Relaxed structures: Cmcm TiSi2(010) on P-421m BaSe3(001)

4 cells of TiSi2(010) on 1 of BaSe3(001), with [001] along [100]; the film is strained by +3.7% and +2.5% in the plane and −1.4% along its normal. The learned potential PET-MAD placed the film on the substrate, for up to three pairs of terminations. DFT then relaxed up to 6 Å on each side of the interface, with the rest of the substrate held and the rest of the film rigid, and the same atoms of each slab alone.

The interface (12 Ba, 36 Se, 32 Si and 16 Ti atoms), relaxed in r2SCAN+rVV10:
96
Lattice="7.3075 0 0 0 7.3075 0 0 0 51.2" pbc="T T F"
Se 5.935 2.296 6.516
Se 1.35 5.029 6.525
Se 7.296 3.659 7.905
Ba 7.306 0.019 8.44
Ba 3.65 3.667 8.437
Se 3.659 0.01 9.29
Se 2.22 1.436 10.526
Se 5.088 5.875 10.518
Se 5.886 2.237 10.691
Se 1.414 5.074 10.689
Se 0 3.654 11.993
Ba 0 0 12.718
Ba 3.654 3.654 12.718
Se 3.654 0 13.442
Se 2.256 1.397 14.774
Se 5.051 5.91 14.774
Se 5.91 2.256 14.89
Se 1.397 5.051 14.89
Se 0 3.654 16.222
Ba 0 0 16.946
Ba 3.654 3.654 16.946
Se 3.654 0 17.671
Se 2.256 1.397 19.003
Se 5.051 5.91 19.003
Se 5.91 2.256 19.119
Se 1.397 5.051 19.119
Se 0 3.654 20.451
Ba 0 0 21.175
Ba 3.654 3.654 21.175
Se 3.654 0 21.899
Se 2.256 1.397 23.231
Se 5.051 5.91 23.231
Se 5.91 2.256 23.347
Se 1.397 5.051 23.347
Se 0 3.654 24.679
Ba 0 0 25.404
Ba 3.654 3.654 25.404
Se 3.672 7.3 26.153
Se 2.253 1.395 27.455
Se 5.035 5.885 27.492
Se 5.883 2.233 27.57
Se 1.425 5.04 27.616
Se 7.285 3.635 28.895
Ba 7.287 0.021 29.593
Ba 3.596 3.615 29.693
Se 2.69 0.091 31.53
Se 5.642 1.986 31.529
Se 5.566 5.431 31.565
Si 1.727 3.719 33.315
Ti 3.537 1.807 33.364
Ti 3.529 5.636 33.362
Ti 7.063 1.901 33.531
Ti 7.062 5.529 33.525
Si 1.544 0.063 33.936
Si 5.278 0.066 34.094
Si 5.257 3.714 34.088
Si 3.242 3.716 35.335
Si 3.359 0.067 35.514
Si 7.158 3.715 35.457
Si 7.043 0.059 35.648
Ti 1.551 1.863 36.112
Ti 5.167 1.897 36.12
Ti 5.163 5.532 36.116
Ti 1.551 5.564 36.108
Si 1.527 0.06 38.092
Si 5.178 0.061 38.103
Si 3.354 1.895 38.075
Si 7.01 1.888 38.08
Si 1.527 3.714 38.087
Si 5.18 3.715 38.091
Si 3.354 5.533 38.074
Si 7.009 5.54 38.078
Ti 3.347 0.061 40.045
Ti 7.001 0.061 40.045
Ti 3.347 3.715 40.045
Ti 7.001 3.715 40.045
Si 1.52 1.888 40.625
Si 5.174 1.888 40.625
Si 1.52 5.542 40.625
Si 5.174 5.542 40.625
Si 3.345 1.887 42.239
Si 6.999 1.887 42.239
Si 3.345 5.541 42.239
Si 6.999 5.541 42.239
Ti 1.519 0.059 42.684
Ti 5.173 0.059 42.684
Ti 1.519 3.713 42.684
Ti 5.173 3.713 42.684
Si 3.343 0.059 44.671
Si 6.997 0.059 44.671
Si 1.52 1.892 44.693
Si 5.174 1.892 44.693
Si 3.343 3.713 44.671
Si 6.997 3.713 44.671
Si 1.52 5.546 44.693
Si 5.174 5.546 44.693

The strained slab of Cmcm TiSi2(010) alone (32 Si and 16 Ti atoms), relaxed in r2SCAN+rVV10:
48
Lattice="7.3075 0 0 0 7.3075 0 0 0 25.6" pbc="T T F"
Ti 3.384 1.868 7.252
Ti 7.038 1.868 7.252
Ti 3.384 5.522 7.252
Ti 7.038 5.522 7.252
Si 1.558 0.041 7.365
Si 5.211 0.041 7.365
Si 1.558 3.695 7.365
Si 5.211 3.695 7.365
Si 3.384 0.041 9.101
Si 7.038 0.041 9.101
Si 3.384 3.695 9.101
Si 7.038 3.695 9.101
Ti 1.558 1.868 9.726
Ti 5.212 1.868 9.726
Ti 1.558 5.522 9.726
Ti 5.212 5.522 9.726
Si 1.558 0.041 11.706
Si 5.212 0.041 11.706
Si 3.384 1.868 11.686
Si 7.038 1.868 11.686
Si 1.558 3.695 11.706
Si 5.212 3.695 11.706
Si 3.384 5.522 11.686
Si 7.038 5.522 11.686
Ti 3.385 0.042 13.656
Ti 7.038 0.042 13.656
Ti 3.385 3.695 13.656
Ti 7.038 3.695 13.656
Si 1.558 1.868 14.236
Si 5.211 1.868 14.236
Si 1.558 5.522 14.236
Si 5.211 5.522 14.236
Si 3.383 1.868 15.85
Si 7.037 1.868 15.85
Si 3.383 5.521 15.85
Si 7.037 5.521 15.85
Ti 1.556 0.04 16.295
Ti 5.21 0.04 16.295
Ti 1.556 3.693 16.295
Ti 5.21 3.693 16.295
Si 3.381 0.039 18.282
Si 7.035 0.039 18.282
Si 1.558 1.872 18.304
Si 5.212 1.872 18.304
Si 3.381 3.693 18.282
Si 7.035 3.693 18.282
Si 1.558 5.526 18.304
Si 5.212 5.526 18.304

The interface (12 Ba, 36 Se, 32 Si and 16 Ti atoms), relaxed in r2SCAN+rVV10:
96
Lattice="7.3075 0 0 0 7.3075 0 0 0 51.84" pbc="T T F"
Se 5.935 2.296 6.817
Se 1.35 5.029 6.827
Se 7.296 3.659 8.207
Ba 7.306 0.019 8.741
Ba 3.65 3.667 8.738
Se 3.659 0.01 9.591
Se 2.22 1.436 10.828
Se 5.088 5.875 10.82
Se 5.886 2.237 10.993
Se 1.414 5.074 10.991
Se 0 3.654 12.295
Ba 0 0 13.019
Ba 3.654 3.654 13.019
Se 3.654 0 13.744
Se 2.256 1.397 15.076
Se 5.051 5.91 15.076
Se 5.91 2.256 15.192
Se 1.397 5.051 15.192
Se 0 3.654 16.524
Ba 0 0 17.248
Ba 3.654 3.654 17.248
Se 3.654 0 17.972
Se 2.256 1.397 19.304
Se 5.051 5.91 19.304
Se 5.91 2.256 19.42
Se 1.397 5.051 19.42
Se 0 3.654 20.752
Ba 0 0 21.477
Ba 3.654 3.654 21.477
Se 3.654 0 22.201
Se 2.256 1.397 23.533
Se 5.051 5.91 23.533
Se 5.91 2.256 23.649
Se 1.397 5.051 23.649
Se 0 3.654 24.981
Ba 0 0 25.705
Ba 3.654 3.654 25.705
Se 3.654 0.003 26.494
Se 2.218 1.409 27.79
Se 1.474 5.131 27.76
Se 5.056 5.875 27.793
Se 5.839 2.192 27.998
Se 0.061 3.716 29.034
Ba 3.485 3.641 30.01
Ba 7.298 7.149 29.998
Se 3.192 6.888 31.249
Se 0.954 2.301 31.875
Se 5.933 4.676 31.899
Si 4.33 0.743 33.013
Si 0.738 0.731 33.579
Si 4.331 4.451 33.585
Si 0.806 4.532 33.707
Ti 6.296 2.697 33.845
Ti 2.6 6.308 33.942
Ti 2.561 2.612 33.99
Ti 6.191 6.295 34.002
Si 2.597 0.808 35.909
Si 6.189 0.823 35.899
Si 0.747 2.645 35.892
Si 4.406 2.6 35.887
Si 2.575 4.461 35.918
Si 6.226 4.467 35.895
Si 0.745 6.3 35.911
Si 4.391 6.324 35.909
Ti 0.741 0.822 37.897
Ti 4.403 0.82 37.931
Ti 0.747 4.47 37.901
Ti 4.406 4.46 37.892
Si 2.575 2.644 38.466
Si 6.229 2.644 38.466
Si 2.575 6.298 38.466
Si 6.229 6.298 38.466
Si 0.748 2.642 40.022
Si 4.402 2.642 40.022
Si 0.748 6.296 40.022
Si 4.402 6.296 40.022
Ti 2.575 0.815 40.569
Ti 6.229 0.815 40.569
Ti 2.575 4.468 40.569
Ti 6.229 4.468 40.569
Si 0.752 0.821 42.56
Si 4.405 0.821 42.56
Si 2.575 2.647 42.579
Si 6.229 2.647 42.579
Si 0.752 4.475 42.56
Si 4.405 4.475 42.56
Si 2.575 6.301 42.579
Si 6.229 6.301 42.579
Ti 0.746 2.642 44.526
Ti 4.4 2.642 44.526
Ti 0.746 6.296 44.526
Ti 4.4 6.296 44.526
Si 2.574 0.814 45.033
Si 6.228 0.814 45.033
Si 2.574 4.467 45.033
Si 6.228 4.467 45.033

The strained slab of Cmcm TiSi2(010) alone (32 Si and 16 Ti atoms), relaxed in r2SCAN+rVV10:
48
Lattice="7.3075 0 0 0 7.3075 0 0 0 25.6" pbc="T T F"
Si 0.729 0.811 7.091
Si 4.382 0.811 7.091
Si 0.728 4.465 7.092
Si 4.383 4.465 7.092
Ti 2.555 2.638 7.489
Ti 6.209 2.637 7.489
Ti 2.555 6.292 7.489
Ti 6.209 6.292 7.489
Si 0.728 2.638 9.449
Si 4.382 2.638 9.45
Si 0.728 6.292 9.45
Si 4.382 6.292 9.449
Si 2.555 0.811 9.451
Si 6.209 0.811 9.451
Si 2.555 4.465 9.451
Si 6.209 4.465 9.451
Ti 0.728 0.811 11.441
Ti 4.382 0.811 11.441
Ti 0.728 4.465 11.441
Ti 4.382 4.465 11.441
Si 2.555 2.639 12.022
Si 6.209 2.639 12.022
Si 2.555 6.292 12.022
Si 6.209 6.292 12.022
Si 0.728 2.637 13.577
Si 4.382 2.637 13.577
Si 0.728 6.291 13.577
Si 4.382 6.291 13.577
Ti 2.555 0.809 14.124
Ti 6.209 0.809 14.124
Ti 2.555 4.463 14.124
Ti 6.209 4.463 14.124
Si 0.732 0.816 16.116
Si 4.386 0.816 16.116
Si 2.555 2.642 16.134
Si 6.209 2.642 16.134
Si 0.732 4.469 16.116
Si 4.386 4.469 16.116
Si 2.555 6.295 16.134
Si 6.209 6.295 16.134
Ti 0.726 2.636 18.082
Ti 4.38 2.636 18.082
Ti 0.726 6.29 18.082
Ti 4.38 6.29 18.082
Si 2.554 0.808 18.589
Si 6.208 0.808 18.589
Si 2.554 4.462 18.589
Si 6.208 4.462 18.589

The interface (12 Ba, 36 Se, 32 Si and 16 Ti atoms), relaxed in r2SCAN+rVV10:
96
Lattice="7.3075 0 0 0 7.3075 0 0 0 51.2" pbc="T T F"
Se 5.935 2.296 6.515
Se 1.35 5.029 6.525
Se 7.296 3.659 7.905
Ba 7.306 0.019 8.44
Ba 3.65 3.667 8.437
Se 3.659 0.01 9.289
Se 2.22 1.436 10.526
Se 5.088 5.875 10.518
Se 5.886 2.237 10.691
Se 1.414 5.074 10.689
Se 0 3.654 11.993
Ba 0 0 12.718
Ba 3.654 3.654 12.718
Se 3.654 0 13.442
Se 2.256 1.397 14.774
Se 5.051 5.91 14.774
Se 5.91 2.256 14.89
Se 1.397 5.051 14.89
Se 0 3.654 16.222
Ba 0 0 16.946
Ba 3.654 3.654 16.946
Se 3.654 0 17.671
Se 2.256 1.397 19.003
Se 5.051 5.91 19.003
Se 5.91 2.256 19.119
Se 1.397 5.051 19.119
Se 0 3.654 20.451
Ba 0 0 21.175
Ba 3.654 3.654 21.175
Se 3.654 0 21.899
Se 2.256 1.397 23.231
Se 5.051 5.91 23.231
Se 5.91 2.256 23.347
Se 1.397 5.051 23.347
Se 0 3.654 24.679
Ba 0 0 25.404
Ba 3.654 3.654 25.404
Se 3.639 0.019 26.107
Se 2.23 1.428 27.395
Se 5.081 5.888 27.422
Se 5.904 2.22 27.645
Se 1.443 5.067 27.655
Se 0.016 3.64 28.911
Ba 0.021 0.001 29.726
Ba 3.663 3.671 29.743
Se 3.998 7.033 29.899
Se 2.643 1.05 31.413
Se 5.957 5.019 31.755
Si 3.031 4.152 33.405
Si 6.881 0.672 33.544
Si 3.244 0.585 33.621
Si 5.096 6.299 33.62
Si 1.265 2.473 33.738
Si 7.007 4.283 33.729
Si 4.94 2.438 33.822
Si 1.304 6.132 33.765
Ti 3.114 6.019 35.623
Ti 3.058 2.371 35.669
Ti 6.734 2.399 35.717
Ti 6.731 6.059 35.688
Si 1.258 0.535 36.219
Si 4.905 0.563 36.238
Si 1.257 4.232 36.232
Si 4.906 4.18 36.202
Si 3.082 0.532 37.8
Si 6.745 0.54 37.796
Si 3.092 4.196 37.783
Si 6.729 4.203 37.806
Ti 1.258 2.373 38.341
Ti 4.912 2.373 38.341
Ti 1.258 6.026 38.341
Ti 4.912 6.026 38.341
Si 1.256 0.548 40.321
Si 4.91 0.548 40.321
Si 3.086 2.374 40.305
Si 6.74 2.374 40.305
Si 1.256 4.202 40.321
Si 4.91 4.202 40.321
Si 3.086 6.028 40.305
Si 6.74 6.028 40.305
Ti 3.085 0.542 42.266
Ti 6.739 0.542 42.266
Ti 3.085 4.196 42.266
Ti 6.739 4.196 42.266
Si 1.26 2.37 42.857
Si 4.914 2.37 42.857
Si 1.26 6.023 42.857
Si 4.914 6.023 42.857
Si 3.087 2.369 44.568
Si 6.74 2.369 44.568
Si 3.087 6.023 44.568
Si 6.74 6.023 44.568
Ti 1.259 0.542 44.715
Ti 4.913 0.542 44.715
Ti 1.259 4.196 44.715
Ti 4.913 4.196 44.715

The strained slab of Cmcm TiSi2(010) alone (32 Si and 16 Ti atoms), relaxed in r2SCAN+rVV10:
48
Lattice="7.3075 0 0 0 7.3075 0 0 0 25.6" pbc="T T F"
Si 3.103 0.574 7.206
Si 6.757 0.569 7.205
Si 1.278 2.398 7.181
Si 4.928 2.398 7.181
Si 3.103 4.222 7.205
Si 6.757 4.227 7.206
Si 1.274 6.051 7.181
Si 4.932 6.051 7.18
Ti 3.103 2.397 9.302
Ti 6.757 2.397 9.299
Ti 3.103 6.051 9.299
Ti 6.757 6.051 9.302
Si 1.277 0.57 9.749
Si 4.93 0.57 9.749
Si 1.276 4.224 9.749
Si 4.93 4.224 9.749
Si 3.103 0.57 11.35
Si 6.757 0.571 11.35
Si 3.103 4.224 11.351
Si 6.757 4.224 11.35
Ti 1.277 2.397 11.937
Ti 4.931 2.397 11.937
Ti 1.277 6.051 11.937
Ti 4.931 6.051 11.937
Si 1.275 0.573 13.917
Si 4.928 0.573 13.917
Si 3.104 2.399 13.901
Si 6.758 2.399 13.901
Si 1.275 4.227 13.917
Si 4.928 4.227 13.917
Si 3.104 6.052 13.901
Si 6.758 6.052 13.901
Ti 3.103 0.567 15.862
Ti 6.757 0.567 15.862
Ti 3.103 4.221 15.862
Ti 6.757 4.221 15.862
Si 1.278 2.394 16.453
Si 4.932 2.394 16.453
Si 1.278 6.048 16.453
Si 4.932 6.048 16.453
Si 3.105 2.394 18.164
Si 6.758 2.394 18.164
Si 3.105 6.048 18.164
Si 6.758 6.048 18.164
Ti 1.277 0.567 18.311
Ti 4.931 0.567 18.311
Ti 1.277 4.22 18.311
Ti 4.931 4.22 18.311
